Relaxed structures from a DFT study of As on Zr's site at the I2 stacking fault on (0001) in Zr (P63/mmc)

They can include metastable forms and reference structures, such as a clean host or a free molecule. Learned potentials proposed many of the starting structures, and made any amorphous part.

A guest at one site (AsZr119), relaxed in r2SCAN:
120
Lattice="9.7341 -5.62 0 0 11.24 0 -1.6224 -0.9367 25.819" pbc="T T T"
Zr 6.493 -3.751 2.562
Zr 1.62 -0.937 2.588
Zr 4.864 -0.93 2.57
Zr 8.103 -0.943 2.569
Zr -0.002 1.871 2.588
Zr 3.236 1.868 2.563
Zr 6.494 1.868 2.568
Zr 1.627 4.677 2.57
Zr 4.865 4.69 2.568
Zr 8.11 4.682 2.589
Zr -0.002 7.499 2.562
Zr 3.235 7.489 2.569
Zr 4.859 -2.807 5.126
Zr 4.873 2.814 5.125
Zr -0.001 5.612 5.126
Zr 8.118 -2.814 5.153
Zr 0 0 5.188
Zr 3.24 -0.004 5.154
Zr 6.488 -0.001 5.161
Zr 1.617 2.808 5.154
Zr 8.109 2.814 5.154
Zr 3.243 5.619 5.161
Zr 6.492 5.615 5.154
Zr 1.622 8.437 5.153
Zr 6.448 -3.729 7.697
Zr 8.115 -0.974 7.732
Zr 4.826 -0.931 7.734
Zr 3.279 1.893 7.698
Zr 6.511 1.897 7.733
Zr 1.607 4.645 7.734
Zr 4.898 4.69 7.733
Zr -0.005 7.449 7.697
Zr 3.214 7.515 7.732
Zr 1.551 -0.902 7.8
Zr -0.005 1.794 7.8
Zr 8.172 4.718 7.8
Zr 8.157 -2.901 10.303
Zr 4.872 -2.817 10.302
As -0.002 -0.001 10.332
Zr 3.133 0 10.303
Zr 6.485 -0.001 10.293
Zr 1.566 2.714 10.303
Zr 4.856 2.804 10.303
Zr 8.163 2.9 10.305
Zr -0.003 5.628 10.302
Zr 3.242 5.616 10.293
Zr 6.593 5.62 10.305
Zr 1.566 8.514 10.303
Zr 8.163 -4.708 12.819
Zr 1.58 0.912 12.821
Zr 0.004 9.423 12.819
Zr 3.301 -1.898 12.912
Zr 6.532 -1.882 12.869
Zr 4.844 0.916 12.867
Zr 8.112 0.978 12.867
Zr 3.215 3.737 12.867
Zr 6.443 3.72 12.914
Zr 0.007 3.808 12.912
Zr 4.903 6.536 12.867
Zr 1.636 6.598 12.869
Zr 6.517 -3.758 15.442
Zr 3.229 1.864 15.443
Zr 0.004 7.523 15.442
Zr 1.622 -0.932 15.452
Zr 4.881 -0.938 15.475
Zr 8.121 -0.922 15.475
Zr 0.003 1.871 15.452
Zr 6.484 1.87 15.474
Zr 1.628 4.696 15.475
Zr 4.862 4.68 15.474
Zr 8.123 4.69 15.453
Zr 3.262 7.494 15.475
Zr 8.115 -4.683 18.042
Zr 1.623 0.937 18.041
Zr 0.002 9.369 18.042
Zr 3.244 -1.869 18.067
Zr 6.491 -1.877 18.055
Zr 4.866 0.94 18.056
Zr 8.115 0.94 18.056
Zr 0.003 3.744 18.067
Zr 3.247 3.744 18.056
Zr 6.494 3.749 18.065
Zr 1.62 6.56 18.055
Zr 4.872 6.558 18.056
Zr 6.492 -3.748 20.631
Zr 1.621 -0.935 20.635
Zr 4.869 -0.936 20.638
Zr 8.113 -0.937 20.636
Zr 0.001 1.872 20.635
Zr 3.243 1.872 20.631
Zr 6.49 1.875 20.637
Zr 1.624 4.684 20.638
Zr 4.869 4.683 20.637
Zr 8.112 4.684 20.636
Zr 0 7.496 20.631
Zr 3.245 7.494 20.636
Zr 8.11 -4.687 23.22
Zr 3.242 -1.874 23.224
Zr 6.489 -1.876 23.221
Zr 1.621 0.936 23.218
Zr 4.865 0.937 23.221
Zr 8.111 0.935 23.218
Zr -0.002 3.745 23.224
Zr 3.244 3.745 23.221
Zr 6.49 3.747 23.227
Zr 1.62 6.558 23.221
Zr 4.865 6.557 23.218
Zr -0.004 9.367 23.22
Zr 6.492 -3.749 25.802
Zr -1.622 -0.936 25.814
Zr 1.62 -0.938 25.803
Zr 4.867 -0.937 25.804
Zr 8.111 -0.934 25.804
Zr -0.002 1.872 25.803
Zr 3.243 1.872 25.801
Zr 6.488 1.875 25.805
Zr 1.622 4.683 25.804
Zr 4.868 4.681 25.805
Zr -0.001 7.497 25.802
Zr 3.247 7.491 25.804

A guest at one site (AsZr119), relaxed in r2SCAN:
120
Lattice="9.7341 -5.62 0 0 11.24 0 -1.6224 -0.9367 25.819" pbc="T T T"
Zr 3.245 0.001 0.002
Zr 1.624 2.81 0.002
Zr 4.868 2.81 0.003
Zr 6.491 -3.746 2.584
Zr 1.635 -0.926 2.578
Zr 4.853 -0.926 2.577
Zr 8.12 -0.941 2.561
Zr 0.015 1.879 2.578
Zr 3.242 1.872 2.6
Zr 6.474 1.878 2.577
Zr 1.625 4.666 2.577
Zr 4.863 4.668 2.577
Zr 8.1 4.677 2.559
Zr 0.001 7.494 2.584
Zr 3.245 7.503 2.561
Zr 4.865 -2.765 5.139
Zr 8.153 -2.831 5.141
Zr -0.053 -0.031 5.118
Zr 6.538 -0.03 5.121
Zr 8.07 2.787 5.14
Zr 0.038 5.596 5.139
Zr 6.449 5.595 5.14
Zr 3.243 5.678 5.121
Zr 1.625 8.476 5.141
Zr 3.244 0.072 5.207
Zr 1.684 2.774 5.207
Zr 4.806 2.775 5.204
Zr 6.485 -3.748 7.706
Zr 8.147 -0.96 7.72
Zr 1.608 -0.862 7.716
Zr 4.873 -0.865 7.716
Zr 0.057 1.824 7.716
Zr 6.42 1.823 7.715
As 3.24 1.871 7.736
Zr 4.789 4.648 7.715
Zr 1.687 4.653 7.716
Zr 8.069 4.659 7.718
Zr -0.003 7.491 7.706
Zr 3.242 7.535 7.72
Zr 3.241 0.055 10.229
Zr 1.668 2.779 10.229
Zr 4.811 2.778 10.229
Zr 8.146 -2.851 10.289
Zr 4.876 -2.761 10.291
Zr -0.067 -0.039 10.324
Zr 6.546 -0.038 10.325
Zr 8.067 2.769 10.287
Zr 0.047 5.603 10.291
Zr 6.431 5.602 10.287
Zr 3.24 5.688 10.325
Zr 1.604 8.48 10.289
Zr 3.249 -1.852 12.85
Zr 1.629 0.941 12.847
Zr 4.866 0.94 12.848
Zr 0.021 3.739 12.85
Zr 3.247 3.744 12.848
Zr 6.476 3.739 12.848
Zr 8.1 -4.688 12.898
Zr 6.508 -1.88 12.9
Zr 8.13 0.932 12.899
Zr 1.626 6.576 12.9
Zr 4.872 6.575 12.899
Zr -0.01 9.358 12.898
Zr 6.494 -3.745 15.493
Zr 1.627 -0.928 15.458
Zr 4.871 -0.928 15.46
Zr 8.127 -0.94 15.472
Zr 0.009 1.873 15.458
Zr 3.248 1.875 15.451
Zr 6.488 1.875 15.459
Zr 1.632 4.682 15.46
Zr 4.868 4.681 15.459
Zr 8.104 4.679 15.47
Zr 0.004 7.496 15.493
Zr 3.249 7.508 15.472
Zr 8.116 -4.683 18.066
Zr 3.245 -1.871 18.058
Zr 6.489 -1.87 18.067
Zr 1.623 0.937 18.06
Zr 4.868 0.938 18.058
Zr 8.11 0.936 18.067
Zr 0.002 3.745 18.058
Zr 3.246 3.747 18.058
Zr 6.489 3.747 18.059
Zr 1.625 6.555 18.067
Zr 4.866 6.555 18.067
Zr 0.002 9.37 18.066
Zr 6.491 -3.746 20.645
Zr 1.624 -0.933 20.642
Zr 4.868 -0.935 20.639
Zr 8.114 -0.938 20.643
Zr 0.004 1.873 20.642
Zr 3.246 1.874 20.641
Zr 6.489 1.874 20.64
Zr 1.624 4.683 20.639
Zr 4.867 4.683 20.64
Zr 8.112 4.683 20.64
Zr 0.001 7.494 20.645
Zr 3.244 7.496 20.643
Zr 8.113 -4.683 23.227
Zr 3.243 -1.873 23.225
Zr 6.487 -1.873 23.228
Zr 1.623 0.937 23.231
Zr 4.867 0.938 23.226
Zr 8.111 0.937 23.228
Zr 0 3.745 23.225
Zr 3.246 3.746 23.226
Zr 6.491 3.747 23.226
Zr 1.622 6.554 23.228
Zr 4.867 6.556 23.228
Zr 0.001 9.367 23.227
Zr 6.491 -3.751 25.809
Zr 3.25 -3.744 25.808
Zr -1.616 -0.933 25.807
Zr 4.863 -0.933 25.807
Zr 6.491 1.869 25.809
Zr -1.617 4.686 25.808
Zr 1.623 4.678 25.807
Zr 4.864 4.687 25.809
Zr -0.003 7.497 25.809

A guest at one site (AsZr119), relaxed in r2SCAN:
120
Lattice="9.7341 -5.62 0 0 11.24 0 -1.6224 -0.9367 25.819" pbc="T T T"
Zr 4.865 -2.757 -0.002
Zr 8.16 -2.833 -0.001
Zr 3.244 0.074 0.036
Zr 1.686 2.773 0.036
Zr 4.804 2.774 0.037
Zr 8.065 2.785 -0.002
Zr 0.045 5.592 -0.002
Zr 6.445 5.592 -0.002
Zr 1.626 8.484 -0.001
Zr 6.489 -3.747 2.558
Zr 8.132 -0.949 2.557
Zr 1.633 -0.844 2.556
Zr 4.854 -0.844 2.556
Zr 0.086 1.836 2.556
Zr 6.402 1.835 2.556
As 3.243 1.872 2.553
Zr 1.696 4.626 2.556
Zr 4.79 4.626 2.556
Zr 8.088 4.67 2.556
Zr 0 7.493 2.558
Zr 3.244 7.517 2.557
Zr 4.861 -2.754 5.108
Zr 8.16 -2.837 5.107
Zr -0.053 -0.03 5.145
Zr 6.536 -0.03 5.146
Zr 3.243 0.076 5.068
Zr 1.687 2.77 5.068
Zr 4.8 2.771 5.068
Zr 8.058 2.783 5.108
Zr 0.046 5.587 5.108
Zr 6.439 5.587 5.108
Zr 3.242 5.675 5.146
Zr 1.624 8.485 5.107
Zr 6.484 -3.749 7.678
Zr 1.631 -0.929 7.702
Zr 4.844 -0.929 7.704
Zr 8.113 -0.943 7.708
Zr 0.011 1.877 7.702
Zr 3.24 1.871 7.695
Zr 6.467 1.88 7.703
Zr 1.618 4.66 7.704
Zr 4.862 4.661 7.703
Zr 8.101 4.677 7.708
Zr -0.005 7.49 7.678
Zr 3.24 7.498 7.708
Zr 4.864 -2.821 10.288
Zr 8.101 -2.81 10.286
Zr 0.005 0.003 10.301
Zr 3.241 -0.003 10.285
Zr 6.477 0.001 10.3
Zr 1.618 2.809 10.285
Zr 4.863 2.807 10.285
Zr 8.114 2.809 10.288
Zr -0.011 5.623 10.288
Zr 3.24 5.608 10.3
Zr 6.49 5.623 10.288
Zr 1.617 8.421 10.286
Zr 8.114 -4.68 12.886
Zr 3.248 -1.872 12.883
Zr 6.495 -1.873 12.888
Zr 1.627 0.939 12.895
Zr 4.871 0.939 12.892
Zr 8.118 0.94 12.889
Zr 0.003 3.749 12.883
Zr 3.249 3.748 12.892
Zr 6.495 3.75 12.886
Zr 1.626 6.561 12.888
Zr 4.873 6.56 12.889
Zr 0.004 9.367 12.886
Zr 6.497 -3.744 15.483
Zr 1.628 -0.933 15.482
Zr 4.871 -0.936 15.479
Zr 8.118 -0.934 15.481
Zr 0.006 1.877 15.482
Zr 3.25 1.877 15.488
Zr 6.495 1.877 15.482
Zr 1.625 4.686 15.479
Zr 4.873 4.687 15.482
Zr 8.117 4.687 15.479
Zr 0.006 7.498 15.483
Zr 3.25 7.497 15.481
Zr 8.114 -4.683 18.075
Zr 3.245 -1.874 18.074
Zr 6.49 -1.87 18.075
Zr 1.625 0.938 18.079
Zr 4.87 0.938 18.075
Zr 8.114 0.939 18.077
Zr 0 3.747 18.074
Zr 3.247 3.748 18.075
Zr 6.492 3.748 18.074
Zr 1.625 6.555 18.075
Zr 4.87 6.558 18.077
Zr 0.001 9.368 18.075
Zr 4.863 -0.934 20.648
Zr 1.623 4.678 20.648
Zr 8.117 4.686 20.649
Zr 6.489 -3.748 20.655
Zr 1.623 -0.937 20.662
Zr 8.115 -0.931 20.655
Zr 0 1.874 20.662
Zr 3.248 1.875 20.664
Zr 6.494 1.87 20.656
Zr 4.866 4.689 20.656
Zr -0.001 7.494 20.655
Zr 3.251 7.493 20.655
Zr 8.125 -4.679 23.238
Zr 3.232 -1.864 23.237
Zr 6.502 -1.879 23.227
Zr 1.622 0.936 23.249
Zr 4.855 0.941 23.238
Zr 0.001 3.731 23.237
Zr 3.243 3.734 23.238
Zr 6.475 3.739 23.227
Zr 1.623 6.57 23.227
Zr 0.011 9.376 23.238
Zr 8.114 0.938 23.258
Zr 4.869 6.558 23.258
Zr 4.914 -0.965 25.78
Zr 1.622 4.738 25.78
Zr 8.062 4.655 25.779

A guest at one site (AsZr119), relaxed in r2SCAN:
120
Lattice="9.7341 -5.62 0 0 11.24 0 -1.6224 -0.9367 25.819" pbc="T T T"
Zr 8.115 -0.99 2.536
Zr 1.558 -0.901 2.499
Zr 4.818 -0.914 2.535
Zr -0.001 1.8 2.499
Zr 6.533 1.902 2.535
Zr 1.617 4.63 2.535
Zr 4.914 4.706 2.535
Zr 8.173 4.719 2.497
Zr 3.2 7.522 2.536
Zr 6.44 -3.719 2.572
Zr 3.294 1.902 2.573
Zr 0 7.436 2.572
Zr 4.854 -2.805 5.124
Zr 8.122 -2.82 5.112
Zr -0.001 0 5.102
Zr 3.229 -0.006 5.111
Zr 6.486 -0.002 5.092
Zr 1.609 2.8 5.111
Zr 4.879 2.817 5.125
Zr 8.113 2.822 5.111
Zr -0.002 5.606 5.124
Zr 3.242 5.618 5.092
Zr 6.501 5.615 5.111
Zr 1.619 8.444 5.112
Zr 6.492 -3.752 7.71
Zr 1.621 -0.941 7.695
Zr 4.865 -0.934 7.703
Zr 8.1 -0.939 7.704
Zr -0.004 1.874 7.695
Zr 3.234 1.867 7.708
Zr 6.489 1.864 7.704
Zr 1.624 4.68 7.703
Zr 4.858 4.687 7.704
Zr 8.104 4.679 7.693
Zr -0.004 7.498 7.71
Zr 3.237 7.484 7.704
Zr 4.864 -2.814 10.296
Zr 8.11 -2.811 10.301
Zr -0.007 -0.004 10.295
Zr 3.241 -0.004 10.297
Zr 6.485 -0.003 10.297
Zr 1.618 2.809 10.297
Zr 4.861 2.806 10.295
Zr 8.105 2.807 10.3
Zr -0.005 5.619 10.296
Zr 3.239 5.617 10.297
Zr 6.483 5.615 10.3
Zr 1.62 8.429 10.301
Zr 8.117 -4.682 12.896
Zr 3.251 -1.87 12.895
Zr 6.495 -1.87 12.894
Zr 1.624 0.938 12.89
Zr 4.871 0.94 12.893
Zr 8.117 0.939 12.893
Zr 3.249 3.749 12.893
Zr 6.494 3.749 12.897
Zr 0.006 3.751 12.895
Zr 1.628 6.56 12.894
Zr 4.872 6.56 12.893
Zr 0.004 9.37 12.896
Zr 6.492 -3.743 15.486
Zr 1.629 -0.933 15.486
Zr 4.873 -0.932 15.489
Zr 8.117 -0.935 15.488
Zr 0.007 1.877 15.486
Zr 3.249 1.876 15.486
Zr 6.492 1.873 15.487
Zr 1.629 4.686 15.489
Zr 4.868 4.686 15.487
Zr 8.116 4.686 15.489
Zr 0.004 7.493 15.486
Zr 3.249 7.497 15.488
Zr 8.113 -4.679 18.089
Zr 3.249 -1.868 18.083
Zr 6.486 -1.872 18.083
Zr 1.617 0.934 18.077
Zr 4.87 0.933 18.083
Zr 8.112 0.943 18.077
Zr 0.007 3.748 18.083
Zr 6.489 3.747 18.091
Zr 3.243 3.751 18.083
Zr 1.621 6.553 18.083
Zr 4.872 6.554 18.077
Zr 0.004 9.365 18.089
Zr 8.112 -0.95 20.648
Zr 3.257 1.88 20.647
Zr 3.233 7.5 20.648
Zr 6.501 -3.756 20.66
Zr 1.611 -0.941 20.66
Zr 4.868 -0.937 20.679
Zr -0.01 1.866 20.66
Zr 6.492 1.887 20.66
Zr 1.622 4.684 20.679
Zr 4.881 4.679 20.66
Zr 8.116 4.686 20.667
Zr -0.002 7.508 20.66
Zr 6.492 -1.927 23.242
Zr 3.198 -1.849 23.243
Zr 8.112 0.881 23.207
Zr 1.672 0.965 23.206
Zr 4.913 0.966 23.242
Zr -0.002 3.694 23.243
Zr 3.293 3.772 23.242
Zr 1.577 6.586 23.242
Zr 4.819 6.584 23.207
Zr 8.112 -4.757 23.277
Zr 6.553 3.784 23.278
Zr -0.064 9.404 23.277
Zr 6.501 -3.84 25.798
Zr 3.223 -3.733 25.796
Zr 1.535 -0.9 25.797
Zr 4.868 -0.937 25.797
Zr -0.012 1.78 25.797
Zr 3.267 1.886 25.796
Zr 6.565 1.93 25.797
Zr -1.622 4.658 25.796
Zr 1.623 4.684 25.797
Zr 4.954 4.721 25.797
As 8.112 4.684 25.797
Zr -0.075 7.55 25.798
